Relaxed point defects in SrIn2Te2Se2 (Cccm)

Each is one defect in a periodic cell, named by the atoms that it adds and removes. Nearby atoms may have rearranged, and its site needn't be the most stable one. Unless it was free, the lattice is the bulk crystal's, which may come from another functional.

V in place of one In atom (In15Se16Sr8Te16V, charge -2, atomic moments summing to 2 μB), loosely relaxed in r2SCAN+rVV10:
56
Lattice="-6.9838 0 11.3852 -6.9838 0 -11.3852 -6.9838 -11.4945 0" pbc="T T T"
Se -12.246 -8.666 -9.399
Se -8.709 -2.893 -9.352
Sr -13.935 -11.433 -8.586
Sr -10.487 -5.795 -8.56
Te -12.357 -10.74 -5.717
In -10.391 -8.776 -5.739
In -14.05 -8.433 -5.708
Te -12.107 -6.462 -5.7
Te -8.861 -4.981 -5.704
In -6.905 -3.021 -5.704
In -10.57 -2.669 -5.685
Te -8.59 -0.714 -5.702
Se -15.679 -8.6 -3.656
Se -8.749 -8.604 -3.681
Se -12.24 -2.865 -3.661
Se -5.25 -2.857 -3.67
Sr -6.943 -0.001 -2.856
Sr -10.435 -5.789 -2.825
Se -12.233 -8.667 -2.036
Se -8.71 -2.923 -2.031
Te -15.567 -10.787 -0.015
Te -8.537 -10.692 -0.002
In -17.604 -8.873 -0.02
In -10.545 -8.835 0.002
In -13.89 -8.487 -0.017
V -6.864 -8.403 0.001
Te -15.841 -6.55 -0.005
Te -8.878 -6.544 0.012
Te -12.17 -5.029 -0.02
Te -5.146 -5.046 -0.004
In -7.065 -3.063 0.006
In -14.054 -3.025 -0.017
In -10.399 -2.78 -0.012
In -3.396 -2.722 0.016
Te -12.3 -0.764 -0.01
Te -5.366 -0.775 0.002
Se -12.248 -8.651 2.023
Se -8.726 -2.913 2.022
Sr -13.942 -11.462 2.844
Sr -10.479 -5.774 2.814
Se -12.244 -2.85 3.645
Se -15.673 -8.588 3.651
Se -8.748 -8.588 3.674
Se -5.251 -2.849 3.656
Te -12.356 -10.735 5.705
In -10.391 -8.768 5.727
In -14.048 -8.431 5.707
Te -12.112 -6.456 5.703
Te -8.858 -4.976 5.676
In -6.903 -3.017 5.688
In -10.569 -2.659 5.67
Te -8.583 -0.709 5.698
Sr -10.462 -5.769 8.549
Sr -13.936 -11.429 8.578
Se -8.741 -2.884 9.347
Se -12.267 -8.656 9.383

V in place of one In atom (In15Se16Sr8Te16V, charge -1, atomic moments summing to 2.5 μB), loosely relaxed in r2SCAN+rVV10:
56
Lattice="-6.9838 0 11.3852 -6.9838 0 -11.3852 -6.9838 -11.4945 0" pbc="T T T"
Se -12.234 -8.639 -9.403
Se -8.734 -2.878 -9.356
Sr -13.947 -11.425 -8.603
Sr -10.506 -5.802 -8.567
Te -12.332 -10.729 -5.711
In -10.401 -8.761 -5.736
In -14.058 -8.455 -5.701
Te -12.123 -6.486 -5.688
Te -8.843 -4.98 -5.705
In -6.9 -3.008 -5.715
In -10.558 -2.71 -5.674
Te -8.625 -0.737 -5.706
Se -15.706 -8.615 -3.668
Se -8.774 -8.616 -3.692
Se -12.229 -2.867 -3.672
Se -5.237 -2.864 -3.692
Sr -13.951 -11.484 -2.845
Sr -10.447 -5.791 -2.807
Se -12.226 -8.661 -2.032
Se -8.722 -2.91 -2.027
Te -15.59 -10.764 -0.009
Te -8.548 -10.669 -0.01
In -17.593 -8.835 -0.004
In -10.544 -8.833 0.002
In -13.881 -8.487 -0.008
V -6.851 -8.39 -0.018
Te -15.833 -6.543 -0.004
Te -8.908 -6.544 0.01
Te -12.159 -5.001 -0.013
Te -5.11 -4.995 -0.014
In -7.069 -3.053 0.001
In -14.053 -3.011 -0.008
In -10.397 -2.776 -0.008
In -3.385 -2.699 -0.005
Te -12.281 -0.759 -0.003
Te -5.354 -0.774 0.001
Se -12.236 -8.655 2.027
Se -8.73 -2.903 2.02
Sr -13.955 -11.466 2.837
Sr -10.465 -5.777 2.802
Se -15.693 -8.607 3.664
Se -8.759 -8.6 3.686
Se -12.213 -2.854 3.659
Se -5.219 -2.859 3.675
Te -12.327 -10.733 5.704
In -10.401 -8.758 5.718
In -14.057 -8.461 5.71
Te -12.129 -6.487 5.689
Te -8.837 -4.978 5.681
In -6.896 -3.008 5.685
In -10.555 -2.706 5.674
Te -8.619 -0.736 5.696
Sr -10.482 -5.789 8.55
Sr -13.945 -11.441 8.592
Se -8.736 -2.879 9.342
Se -12.225 -8.675 9.381

V in place of one In atom (In15Se16Sr8Te16V, charge +1, atomic moments summing to 1 μB), loosely relaxed in r2SCAN+rVV10:
56
Lattice="-6.9838 0 11.3852 -6.9838 0 -11.3852 -6.9838 -11.4945 0" pbc="T T T"
Se -12.522 -8.645 -9.474
Se -8.71 -2.834 -9.388
Sr -10.345 -5.522 -8.504
Sr -7.006 -0.127 -8.521
Te -12.325 -10.712 -5.766
In -10.385 -8.747 -5.776
Te -12.106 -6.483 -5.779
In -14.056 -8.448 -5.72
Te -8.621 -0.738 -5.654
Te -8.801 -4.972 -5.632
In -6.876 -2.997 -5.649
In -10.546 -2.711 -5.621
Se -8.799 -8.648 -3.697
Se -12.269 -2.909 -3.67
Se -5.163 -2.807 -3.681
Se -15.666 -8.566 -3.642
Sr -13.94 -11.455 -2.865
Sr -10.461 -5.829 -2.855
Se -12.222 -8.64 -2.012
Se -8.71 -2.956 -2.028
Te -15.689 -10.745 -0.004
Te -8.514 -10.691 -0.005
In -17.642 -8.774 0.001
In -10.549 -8.799 -0.005
V -6.87 -8.63 -0.004
In -13.913 -8.498 -0.004
Te -8.625 -6.685 -0.002
Te -15.891 -6.545 0.003
Te -12.094 -5.078 -0.007
Te -5.081 -4.994 -0.009
In -14.005 -3.074 -0.002
In -7.059 -3.06 -0.002
In -10.362 -2.8 -0.01
In -3.416 -2.692 -0.011
Te -12.285 -0.816 -0.008
Te -5.378 -0.745 -0.004
Se -12.222 -8.637 2.005
Se -8.717 -2.959 2.015
Sr -10.464 -5.828 2.847
Sr -13.931 -11.44 2.858
Se -15.654 -8.556 3.641
Se -8.788 -8.64 3.693
Se -12.257 -2.902 3.658
Se -5.152 -2.798 3.67
Te -8.802 -4.97 5.62
In -6.876 -2.995 5.629
In -10.545 -2.71 5.62
Te -8.621 -0.737 5.642
In -14.056 -8.446 5.726
Te -12.324 -10.712 5.758
In -10.385 -8.747 5.762
Te -12.105 -6.482 5.776
Sr -10.335 -5.538 8.496
Sr -7.011 -0.127 8.511
Se -8.702 -2.843 9.374
Se -12.517 -8.638 9.469

V in place of one In atom (In15Se16Sr8Te16V, charge +2), relaxed in HSE06:
56
Lattice="-6.9838 0 11.3852 -6.9838 0 -11.3852 -6.9838 -11.4945 0" pbc="T T T"
Se -12.638 -8.625 -9.542
Se -8.696 -2.809 -9.422
Sr -10.309 -5.47 -8.491
Sr -7.003 -0.18 -8.487
Te -12.338 -10.702 -5.784
In -10.389 -8.752 -5.788
Te -12.107 -6.494 -5.826
In -14.064 -8.443 -5.734
Te -8.614 -0.747 -5.651
Te -8.814 -4.97 -5.617
In -6.885 -3.013 -5.635
In -10.544 -2.703 -5.622
Se -15.657 -8.568 -3.661
Se -8.819 -8.646 -3.712
Se -12.277 -2.926 -3.694
Se -5.164 -2.8 -3.692
Sr -13.939 -11.487 -2.89
Sr -10.538 -5.79 -2.906
Se -12.184 -8.61 -1.988
Se -8.705 -2.968 -2.003
Te -15.668 -10.731 -0.009
Te -8.478 -10.707 -0.009
In -17.661 -8.812 -0.008
In -10.546 -8.849 -0.007
V -6.966 -8.63 -0.012
In -13.91 -8.468 -0.005
Te -8.554 -6.687 -0.013
Te -15.949 -6.577 0.001
Te -12.054 -5.055 -0.002
Te -5.056 -4.981 -0.006
In -13.978 -3.068 -0.004
In -7.047 -3.065 -0.001
In -10.353 -2.757 -0.004
In -3.426 -2.678 -0.01
Te -12.282 -0.784 -0.005
Te -5.394 -0.732 -0.005
Se -12.183 -8.609 1.976
Se -8.708 -2.964 1.998
Sr -13.939 -11.475 2.876
Sr -10.537 -5.787 2.905
Se -15.643 -8.553 3.652
Se -8.807 -8.631 3.7
Se -12.263 -2.917 3.685
Se -5.15 -2.791 3.685
Te -8.814 -4.968 5.615
In -6.885 -3.011 5.613
In -10.544 -2.701 5.628
Te -8.613 -0.746 5.639
In -14.064 -8.445 5.736
Te -12.338 -10.705 5.765
In -10.389 -8.753 5.764
Te -12.108 -6.495 5.82
Sr -10.309 -5.487 8.484
Sr -7.001 -0.183 8.474
Se -8.691 -2.819 9.408
Se -12.631 -8.617 9.522

V in place of one In atom (In15Se16Sr8Te16V, charge +1, atomic moments summing to 1 μB), relaxed in HSE06:
56
Lattice="-6.9838 0 11.3852 -6.9838 0 -11.3852 -6.9838 -11.4945 0" pbc="T T T"
Se -12.521 -8.648 -9.487
Se -8.708 -2.836 -9.408
Sr -10.345 -5.517 -8.503
Sr -7.008 -0.131 -8.518
Te -12.342 -10.703 -5.764
In -10.388 -8.759 -5.774
Te -12.094 -6.489 -5.772
In -14.054 -8.434 -5.72
In -6.88 -3.01 -5.65
Te -8.607 -0.747 -5.654
Te -8.816 -4.966 -5.633
In -10.543 -2.7 -5.621
Se -15.668 -8.565 -3.662
Se -8.798 -8.648 -3.713
Se -12.27 -2.91 -3.69
Se -5.167 -2.809 -3.699
Sr -13.94 -11.457 -2.867
Sr -10.458 -5.83 -2.853
Se -12.214 -8.646 -1.992
Se -8.713 -2.953 -2.01
Te -15.676 -10.731 -0.004
Te -8.492 -10.671 -0.004
In -17.644 -8.789 0
In -10.539 -8.805 -0.003
V -6.864 -8.613 -0.005
In -13.911 -8.484 -0.004
Te -8.634 -6.69 -0.003
Te -15.913 -6.562 0.003
Te -12.077 -5.067 -0.007
Te -5.069 -4.987 -0.008
In -14 -3.086 -0.004
In -7.061 -3.077 -0.001
In -10.367 -2.782 -0.008
In -3.418 -2.684 -0.01
Te -12.302 -0.817 -0.004
Te -5.397 -0.759 -0.004
Se -12.216 -8.642 1.985
Se -8.72 -2.954 1.999
Sr -10.46 -5.824 2.844
Sr -13.931 -11.439 2.858
Se -15.654 -8.555 3.658
Se -8.785 -8.637 3.708
Se -12.255 -2.9 3.678
Se -5.154 -2.798 3.689
Te -8.815 -4.966 5.62
In -6.881 -3.008 5.627
In -10.542 -2.7 5.624
Te -8.608 -0.744 5.641
In -14.055 -8.435 5.727
Te -12.342 -10.706 5.756
In -10.389 -8.76 5.757
Te -12.094 -6.49 5.768
Sr -10.337 -5.535 8.494
Sr -7.013 -0.136 8.51
Se -8.703 -2.844 9.394
Se -12.517 -8.642 9.48

V in place of one In atom (In15Se16Sr8Te16V, atomic moments summing to 1.9 μB), relaxed in HSE06:
56
Lattice="-6.9838 0 11.3852 -6.9838 0 -11.3852 -6.9838 -11.4945 0" pbc="T T T"
Se -12.373 -8.603 -9.448
Se -8.73 -2.853 -9.393
Sr -10.454 -5.669 -8.531
Sr -6.977 -0.031 -8.546
Te -12.347 -10.713 -5.721
In -10.396 -8.767 -5.74
In -14.054 -8.438 -5.697
Te -12.098 -6.492 -5.703
Te -8.842 -4.973 -5.676
In -6.898 -3.018 -5.689
In -10.556 -2.703 -5.656
Te -8.612 -0.749 -5.682
Se -15.703 -8.598 -3.676
Se -8.765 -8.632 -3.712
Se -12.25 -2.88 -3.691
Se -5.22 -2.852 -3.7
Sr -13.963 -11.469 -2.853
Sr -10.421 -5.814 -2.821
Se -12.211 -8.658 -1.999
Se -8.726 -2.929 -2.009
Te -15.645 -10.721 -0.009
Te -8.499 -10.665 -0.008
In -17.621 -8.779 -0.005
In -10.525 -8.806 -0.003
In -13.894 -8.473 -0.007
V -6.857 -8.51 -0.01
Te -8.741 -6.608 -0.002
Te -15.87 -6.538 -0.002
Te -12.112 -5.039 -0.007
Te -5.092 -4.986 -0.005
In -14.039 -3.068 -0.004
In -7.07 -3.067 -0.002
In -10.391 -2.777 -0.007
In -3.414 -2.689 -0.009
Te -12.318 -0.808 -0.005
Te -5.396 -0.767 -0.003
Se -12.216 -8.655 1.989
Se -8.731 -2.927 2
Sr -13.963 -11.448 2.84
Sr -10.422 -5.798 2.813
Se -15.69 -8.586 3.668
Se -8.751 -8.619 3.703
Se -12.233 -2.869 3.68
Se -5.203 -2.842 3.69
Te -12.347 -10.715 5.709
In -10.396 -8.769 5.718
In -14.054 -8.439 5.701
Te -12.099 -6.494 5.693
Te -8.843 -4.973 5.668
In -6.898 -3.019 5.663
In -10.555 -2.702 5.662
Te -8.611 -0.749 5.668
Sr -10.458 -5.693 8.522
Sr -6.979 -0.042 8.534
Se -12.366 -8.599 9.431
Se -8.725 -2.859 9.381

V in place of one In atom (In15Se16Sr8Te16V, charge -1, atomic moments summing to 2.6 μB), relaxed in HSE06:
56
Lattice="-6.9838 0 11.3852 -6.9838 0 -11.3852 -6.9838 -11.4945 0" pbc="T T T"
Se -12.221 -8.631 -9.393
Se -8.753 -2.868 -9.379
Sr -13.935 -11.389 -8.592
Sr -10.504 -5.827 -8.562
Te -12.345 -10.719 -5.707
In -10.393 -8.776 -5.724
In -14.05 -8.445 -5.699
Te -12.1 -6.502 -5.68
Te -8.859 -4.975 -5.709
In -6.903 -3.031 -5.722
In -10.562 -2.702 -5.694
Te -8.602 -0.758 -5.72
Se -15.696 -8.623 -3.69
Se -8.751 -8.608 -3.697
Se -12.224 -2.865 -3.69
Se -5.259 -2.874 -3.701
Sr -13.961 -11.491 -2.849
Sr -10.446 -5.783 -2.808
Se -12.216 -8.664 -2.007
Se -8.736 -2.905 -2.016
Te -15.585 -10.749 -0.006
Te -8.495 -10.635 -0.01
In -17.595 -8.836 -0.002
In -10.519 -8.806 0.004
In -13.88 -8.479 -0.007
V -6.826 -8.338 -0.038
Te -15.841 -6.547 -0.004
Te -8.893 -6.513 0.017
Te -12.159 -4.992 -0.009
Te -5.134 -5.021 -0.009
In -7.086 -3.076 -0.001
In -14.078 -3.029 -0.004
In -10.406 -2.765 -0.006
In -3.409 -2.722 -0.007
Te -12.327 -0.793 -0.002
Te -5.387 -0.809 -0.004
Se -12.229 -8.661 2.004
Se -8.741 -2.901 2.007
Sr -13.961 -11.473 2.837
Sr -10.471 -5.764 2.809
Se -15.685 -8.614 3.685
Se -8.74 -8.593 3.694
Se -12.21 -2.854 3.676
Se -5.245 -2.866 3.687
Te -12.345 -10.719 5.692
In -10.392 -8.776 5.708
In -14.05 -8.446 5.707
Te -12.102 -6.501 5.683
Te -8.864 -4.971 5.693
In -6.903 -3.029 5.694
In -10.563 -2.696 5.693
Te -8.6 -0.755 5.709
Sr -13.924 -11.408 8.58
Sr -10.491 -5.828 8.551
Se -12.185 -8.654 9.355
Se -8.749 -2.871 9.365

V in place of one In atom (In15Se16Sr8Te16V, charge -2, atomic moments summing to 2 μB), loosely relaxed in HSE06:
56
Lattice="-6.9838 0 11.3852 -6.9838 0 -11.3852 -6.9838 -11.4945 0" pbc="T T T"
Se -12.174 -8.65 -9.376
Se -8.759 -2.901 -9.381
Sr -13.919 -11.383 -8.575
Sr -10.501 -5.859 -8.556
Te -12.368 -10.742 -5.699
In -10.374 -8.814 -5.713
In -14.029 -8.416 -5.706
Te -12.064 -6.481 -5.683
Te -8.897 -4.975 -5.717
In -6.919 -3.046 -5.721
In -10.579 -2.644 -5.714
Te -8.57 -0.719 -5.724
Se -15.667 -8.619 -3.686
Se -8.713 -8.586 -3.687
Se -12.229 -2.862 -3.679
Se -5.284 -2.872 -3.689
Sr -6.97 -0.005 -2.862
Sr -10.447 -5.753 -2.829
Se -12.222 -8.673 -2.015
Se -8.749 -2.91 -2.012
Te -15.579 -10.764 -0.013
Te -8.463 -10.607 -0.003
In -17.577 -8.84 -0.013
In -10.515 -8.812 -0.007
In -13.875 -8.498 -0.01
V -6.821 -8.304 0.023
Te -15.825 -6.554 -0.004
Te -8.896 -6.512 -0.008
Te -5.168 -5.06 -0.004
Te -12.177 -5.017 -0.015
In -7.094 -3.085 -0.002
In -14.088 -3.039 -0.012
In -10.43 -2.781 -0.005
In -3.433 -2.762 0.004
Te -12.341 -0.794 -0.006
Te -5.393 -0.822 -0.001
Se -12.222 -8.667 2
Se -8.752 -2.908 2.003
Sr -10.467 -5.751 2.811
Sr -13.965 -11.477 2.852
Se -15.665 -8.607 3.678
Se -8.707 -8.574 3.67
Se -5.29 -2.859 3.674
Se -12.236 -2.846 3.664
Te -12.371 -10.74 5.691
In -10.372 -8.811 5.695
In -14.028 -8.416 5.7
Te -12.07 -6.477 5.671
Te -8.899 -4.975 5.696
In -6.919 -3.046 5.709
In -10.578 -2.639 5.696
Te -8.565 -0.718 5.722
Sr -10.494 -5.86 8.545
Sr -13.913 -11.372 8.569
Se -12.207 -8.622 9.385
Se -8.778 -2.905 9.373

Mn in place of one In atom (In15MnSe16Sr8Te16, charge +2, atomic moments summing to 2.3 μB), loosely relaxed in r2SCAN+rVV10:
56
Lattice="-6.9838 0 11.3852 -6.9838 0 -11.3852 -6.9838 -11.4945 0" pbc="T T T"
Se -12.536 -8.674 -9.516
Se -8.692 -2.819 -9.403
Sr -10.341 -5.505 -8.509
Sr -6.975 -0.132 -8.528
Te -12.312 -10.694 -5.79
In -10.385 -8.719 -5.801
Te -12.136 -6.471 -5.827
In -14.074 -8.446 -5.741
Te -8.622 -0.724 -5.666
Te -8.794 -4.971 -5.643
In -6.875 -2.988 -5.644
In -10.538 -2.704 -5.626
Se -8.834 -8.636 -3.694
Se -12.262 -2.914 -3.675
Se -5.163 -2.784 -3.676
Se -15.652 -8.554 -3.635
Sr -13.922 -11.47 -2.89
Sr -10.513 -5.809 -2.908
Se -12.234 -8.634 -2.027
Se -8.701 -2.993 -2.021
Te -15.67 -10.779 -0.014
Te -8.54 -10.652 -0.003
In -17.63 -8.81 -0.005
In -10.615 -8.811 0.001
Mn -6.938 -8.576 -0.008
In -13.937 -8.507 -0.008
Te -8.686 -6.672 0.009
Te -15.912 -6.548 0.001
Te -12.072 -5.107 -0.01
Te -5.075 -5.008 -0.006
In -13.98 -3.077 -0.01
In -7.046 -3.057 0.001
In -10.358 -2.816 -0.007
In -3.413 -2.703 -0.012
Te -12.267 -0.814 -0.01
Te -5.362 -0.733 -0.004
Se -12.245 -8.63 2.02
Se -8.709 -2.987 2.015
Sr -13.926 -11.451 2.871
Sr -10.523 -5.803 2.904
Se -15.639 -8.552 3.626
Se -8.825 -8.628 3.688
Se -12.25 -2.91 3.662
Se -5.15 -2.776 3.666
Te -8.793 -4.966 5.629
In -6.875 -2.985 5.622
In -10.539 -2.703 5.627
In -14.074 -8.453 5.742
Te -8.623 -0.723 5.652
Te -12.316 -10.704 5.777
In -10.388 -8.726 5.783
Te -12.138 -6.478 5.824
Sr -10.342 -5.527 8.499
Sr -6.987 -0.128 8.519
Se -8.691 -2.827 9.38
Se -12.529 -8.672 9.501

Mn in place of one In atom (In15MnSe16Sr8Te16, atomic moments summing to 3.8 μB), loosely relaxed in r2SCAN+rVV10:
56
Lattice="-6.9838 0 11.3852 -6.9838 0 -11.3852 -6.9838 -11.4945 0" pbc="T T T"
Se -12.373 -8.431 -9.463
Se -8.732 -2.787 -9.396
Sr -14.027 -11.43 -8.581
Sr -10.51 -5.737 -8.532
Te -12.34 -10.721 -5.751
In -10.399 -8.757 -5.715
In -14.057 -8.446 -5.681
Te -12.113 -6.485 -5.651
Te -8.828 -4.989 -5.701
In -6.894 -3.016 -5.71
In -10.56 -2.728 -5.684
Te -8.629 -0.752 -5.704
Se -15.717 -8.625 -3.658
Se -8.749 -8.637 -3.688
Se -12.224 -2.877 -3.672
Se -5.241 -2.861 -3.679
Sr -13.972 -11.488 -2.866
Sr -10.367 -5.832 -2.8
Se -12.228 -8.635 -2.017
Se -8.724 -2.957 -2.012
Te -8.525 -10.628 -0.119
Mn -6.851 -8.502 -0.069
Te -15.664 -10.739 -0.008
In -17.607 -8.752 0.02
In -10.593 -8.817 0.018
In -13.913 -8.49 -0.005
Te -15.834 -6.507 0.004
Te -12.095 -5.032 -0.002
Te -5.092 -4.976 -0.03
In -14.025 -3.033 0.001
In -7.055 -3.043 0.004
In -10.379 -2.764 0.014
In -3.398 -2.699 -0.05
Te -12.294 -0.778 0.021
Te -5.361 -0.751 -0.021
Te -8.748 -6.66 0.137
Se -12.254 -8.658 2.026
Se -8.712 -2.915 2.028
Sr -13.989 -11.493 2.825
Sr -10.483 -5.757 2.867
Se -15.716 -8.6 3.656
Se -8.746 -8.603 3.69
Se -12.214 -2.868 3.66
Se -5.226 -2.868 3.666
Te -12.33 -10.739 5.655
In -10.396 -8.774 5.709
In -14.063 -8.474 5.687
Te -12.124 -6.505 5.728
Te -8.826 -4.983 5.69
In -6.893 -3.009 5.685
In -10.562 -2.717 5.685
Te -8.626 -0.747 5.686
Sr -10.437 -5.743 8.532
Sr -6.893 -0.038 8.513
Se -8.687 -2.863 9.347
Se -12.308 -8.718 9.41

Mn in place of one In atom (In15MnSe16Sr8Te16, charge -2, atomic moments summing to 3.9 μB), loosely relaxed in r2SCAN+rVV10:
56
Lattice="-6.9838 0 11.3852 -6.9838 0 -11.3852 -6.9838 -11.4945 0" pbc="T T T"
Se -12.295 -8.589 -9.373
Se -8.716 -2.875 -9.36
Sr -13.957 -11.396 -8.577
Sr -10.539 -5.821 -8.545
Te -12.355 -10.762 -5.694
In -10.386 -8.801 -5.702
In -14.035 -8.443 -5.686
Te -8.864 -4.992 -5.722
In -6.909 -3.033 -5.727
In -10.579 -2.678 -5.709
Te -8.595 -0.727 -5.714
Te -12.089 -6.475 -5.649
Se -15.697 -8.635 -3.665
Se -8.708 -8.607 -3.685
Se -12.223 -2.854 -3.656
Se -5.279 -2.884 -3.673
Sr -13.977 -11.48 -2.851
Sr -10.375 -5.771 -2.803
Se -12.221 -8.644 -2.019
Se -8.723 -2.891 -2.033
Te -8.587 -10.76 -0.01
Te -15.64 -10.731 -0.008
In -17.648 -8.781 -0.006
In -10.497 -8.784 -0.009
In -13.883 -8.485 -0.002
Mn -6.865 -8.528 -0.006
Te -8.762 -6.553 0.002
Te -15.835 -6.526 0.004
Te -12.133 -5.018 -0.009
Te -5.114 -4.987 -0.014
In -14.049 -3.02 -0.005
In -7.061 -3.035 -0.011
In -10.392 -2.756 0.002
In -3.39 -2.695 -0.001
Te -12.307 -0.755 -0.002
Te -5.372 -0.749 -0.006
Se -12.213 -8.645 2.009
Se -8.712 -2.894 2.023
Sr -13.989 -11.484 2.838
Sr -10.408 -5.768 2.795
Se -12.226 -2.851 3.646
Se -15.697 -8.62 3.654
Se -8.708 -8.595 3.67
Se -5.285 -2.878 3.662
Te -12.095 -6.476 5.649
Te -12.359 -10.766 5.678
In -10.387 -8.804 5.686
In -14.035 -8.447 5.674
Te -8.866 -4.998 5.702
In -6.912 -3.037 5.721
In -10.578 -2.682 5.695
Te -8.596 -0.73 5.711
Sr -10.512 -5.843 8.535
Sr -13.941 -11.423 8.565
Se -12.295 -8.59 9.362
Se -8.72 -2.878 9.352

Mn in place of one In atom (In15MnSe16Sr8Te16, charge -1, atomic moments summing to 4.5 μB), loosely relaxed in r2SCAN+rVV10:
56
Lattice="-6.9838 0 11.3852 -6.9838 0 -11.3852 -6.9838 -11.4945 0" pbc="T T T"
Se -12.29 -8.591 -9.374
Se -8.736 -2.882 -9.363
Sr -13.951 -11.388 -8.587
Sr -10.524 -5.816 -8.555
Te -12.33 -10.735 -5.695
In -10.393 -8.767 -5.708
In -14.046 -8.455 -5.68
Te -12.108 -6.489 -5.654
Te -8.841 -4.984 -5.718
In -6.9 -3.013 -5.734
In -10.564 -2.715 -5.699
Te -8.622 -0.744 -5.72
Se -15.719 -8.631 -3.672
Se -8.734 -8.608 -3.691
Se -12.215 -2.852 -3.671
Se -5.265 -2.88 -3.686
Sr -13.979 -11.481 -2.843
Sr -10.387 -5.777 -2.794
Se -12.204 -8.644 -2.012
Se -8.732 -2.895 -2.031
Te -8.596 -10.764 -0.01
Te -15.647 -10.727 -0.008
In -17.646 -8.774 -0.004
In -10.489 -8.777 -0.003
In -13.878 -8.489 -0.004
Mn -6.864 -8.536 -0.007
Te -8.762 -6.554 0
Te -15.836 -6.533 0
Te -12.125 -5.011 -0.007
Te -5.112 -4.987 -0.012
In -14.061 -3.034 -0.002
In -7.072 -3.048 -0.007
In -10.396 -2.758 -0.005
In -3.398 -2.703 -0.006
Te -12.312 -0.774 0
Te -5.376 -0.766 -0.006
Se -12.206 -8.646 2.005
Se -8.731 -2.894 2.019
Sr -13.983 -11.478 2.829
Sr -10.396 -5.764 2.788
Se -15.708 -8.617 3.663
Se -8.721 -8.599 3.682
Se -12.199 -2.851 3.658
Se -5.251 -2.869 3.674
Te -12.107 -6.49 5.65
Te -12.334 -10.735 5.679
In -10.394 -8.771 5.688
In -14.047 -8.453 5.682
Te -8.836 -4.986 5.704
In -6.901 -3.009 5.709
In -10.564 -2.721 5.699
Te -8.627 -0.744 5.707
Sr -10.512 -5.829 8.545
Sr -13.944 -11.414 8.574
Se -12.287 -8.591 9.364
Se -8.73 -2.884 9.354

Mn in place of one In atom (In15MnSe16Sr8Te16, charge +1, atomic moments summing to 3.1 μB), relaxed in r2SCAN+rVV10:
56
Lattice="-6.9838 0 11.3852 -6.9838 0 -11.3852 -6.9838 -11.4945 0" pbc="T T T"
Se -12.42 -8.638 -9.535
Se -8.71 -2.821 -9.387
Sr -6.988 -0.072 -8.551
Sr -10.37 -5.554 -8.524
Te -12.318 -10.691 -5.785
In -10.382 -8.726 -5.781
Te -12.122 -6.47 -5.784
In -14.066 -8.435 -5.735
Te -8.803 -4.967 -5.652
In -6.88 -2.986 -5.663
Te -8.619 -0.719 -5.672
In -10.54 -2.699 -5.626
Se -15.664 -8.56 -3.651
Se -8.809 -8.631 -3.691
Se -12.258 -2.894 -3.67
Se -5.175 -2.795 -3.686
Sr -13.924 -11.466 -2.876
Sr -10.474 -5.826 -2.87
Se -12.263 -8.654 -2.041
Se -8.719 -2.997 -2.025
Te -15.655 -10.784 -0.01
Te -8.588 -10.653 -0.006
In -17.558 -8.786 -0.004
In -10.66 -8.843 -0.004
Mn -6.917 -8.603 -0.01
In -13.933 -8.508 -0.008
Te -8.747 -6.741 -0.001
Te -15.852 -6.523 -0.001
Te -12.111 -5.074 -0.012
Te -5.09 -5.007 -0.008
In -14.009 -3.058 -0.007
In -7.067 -3.08 0.001
In -10.376 -2.809 -0.011
In -3.416 -2.71 -0.01
Te -12.283 -0.809 -0.008
Te -5.381 -0.777 -0.002
Se -12.269 -8.648 2.03
Se -8.731 -2.994 2.016
Sr -13.926 -11.444 2.864
Sr -10.483 -5.816 2.864
Se -15.648 -8.553 3.643
Se -8.797 -8.623 3.682
Se -12.243 -2.884 3.66
Se -5.163 -2.786 3.678
Te -8.802 -4.967 5.645
In -6.881 -2.985 5.642
In -10.537 -2.699 5.629
In -14.064 -8.439 5.738
Te -8.618 -0.717 5.662
Te -12.319 -10.699 5.775
In -10.383 -8.729 5.76
Te -12.123 -6.472 5.779
Sr -10.372 -5.577 8.514
Sr -6.995 -0.072 8.542
Se -8.707 -2.829 9.37
Se -12.413 -8.638 9.519

Mn in place of one In atom (In15MnSe16Sr8Te16, charge +2, atomic moments summing to 2.5 μB), loosely relaxed in HSE06:
56
Lattice="-6.9838 0 11.3852 -6.9838 0 -11.3852 -6.9838 -11.4945 0" pbc="T T T"
Se -12.428 -8.744 -9.525
Se -8.696 -2.825 -9.411
Sr -10.351 -5.516 -8.499
Sr -6.97 -0.132 -8.525
Te -12.336 -10.673 -5.783
In -10.382 -8.738 -5.782
Te -12.116 -6.491 -5.816
In -14.077 -8.428 -5.743
In -6.874 -3.003 -5.651
Te -8.605 -0.744 -5.673
Te -8.814 -4.951 -5.646
In -10.544 -2.69 -5.635
Se -15.66 -8.56 -3.659
Se -8.821 -8.622 -3.695
Se -12.258 -2.905 -3.688
Se -5.17 -2.794 -3.688
Sr -13.922 -11.475 -2.897
Sr -10.518 -5.801 -2.917
Se -12.264 -8.63 -2.022
Se -8.705 -2.975 -2.009
Te -15.601 -10.782 -0.009
Te -8.564 -10.623 0.001
In -17.569 -8.85 -0.005
In -10.659 -8.818 0.002
In -13.941 -8.491 -0.008
Mn -6.921 -8.475 -0.023
Te -15.934 -6.555 0.002
Te -8.847 -6.634 0.011
Te -12.048 -5.072 -0.01
Te -5.051 -5.009 -0.007
In -13.993 -3.081 -0.01
In -7.052 -3.079 0.001
In -10.359 -2.788 -0.007
In -3.409 -2.708 -0.013
Te -12.305 -0.827 -0.006
Te -5.381 -0.767 -0.001
Se -12.277 -8.622 2.016
Se -8.714 -2.97 2.002
Sr -13.923 -11.455 2.885
Sr -10.529 -5.794 2.914
Se -15.648 -8.558 3.651
Se -8.808 -8.62 3.687
Se -12.245 -2.902 3.675
Se -5.158 -2.79 3.677
Te -8.813 -4.949 5.639
In -6.874 -3.003 5.628
In -10.543 -2.688 5.636
In -14.077 -8.435 5.743
Te -8.604 -0.744 5.658
Te -12.333 -10.681 5.775
In -10.383 -8.741 5.763
Te -12.119 -6.495 5.809
Sr -10.352 -5.541 8.49
Sr -6.978 -0.126 8.517
Se -8.692 -2.833 9.388
Se -12.405 -8.737 9.493
